Relaxed structures from a DFT study of these cases:
- the reaction Al* + 3 F* → Al vacancy + AlF3(g) at a top Al atom (originally bonded to 3 O and 3 F) on fluorinated α-Al2O3(0001), with 15.3 F per nm²
- the reaction Al* + 3 F* + 2 THF(g) → Al vacancy + AlF3(THF)2(g) at a top Al atom (originally bonded to 3 O and 3 F) on fluorinated α-Al2O3(0001), with 15.3 F per nm²

They can include metastable forms and reference structures, such as a clean host or a free molecule. Learned potentials proposed many of the starting structures, and made any amorphous part.

A molecule (AlC8F3H16O2), relaxed in r2SCAN+rVV10:
30
AlC8F3H16O2
Al -0.344 0.633 0.687
F 0.251 -0.439 -0.479
F -2.004 0.611 0.935
F 0.796 1.593 1.458
O -0.592 2.065 -0.677
C -1.563 1.854 -1.732
C -0.76 1.29 -2.902
C 0.683 1.788 -2.649
C 0.584 2.582 -1.348
H -1.998 2.83 -1.968
H -2.33 1.199 -1.331
H -0.787 0.202 -2.887
H -1.162 1.634 -3.854
H 1.353 0.94 -2.524
H 1.058 2.412 -3.459
H 0.407 3.646 -1.53
H 1.418 2.462 -0.663
O -0.136 -0.73 2.126
C 1.2 -1.186 2.453
C 1.395 -2.464 1.64
C -0.043 -2.963 1.362
C -0.936 -1.936 2.053
H 1.219 -1.379 3.53
H 1.88 -0.373 2.216
H 1.901 -2.242 0.702
H 1.991 -3.191 2.192
H -0.235 -2.969 0.291
H -0.223 -3.964 1.754
H -1.174 -2.226 3.081
H -1.849 -1.679 1.525
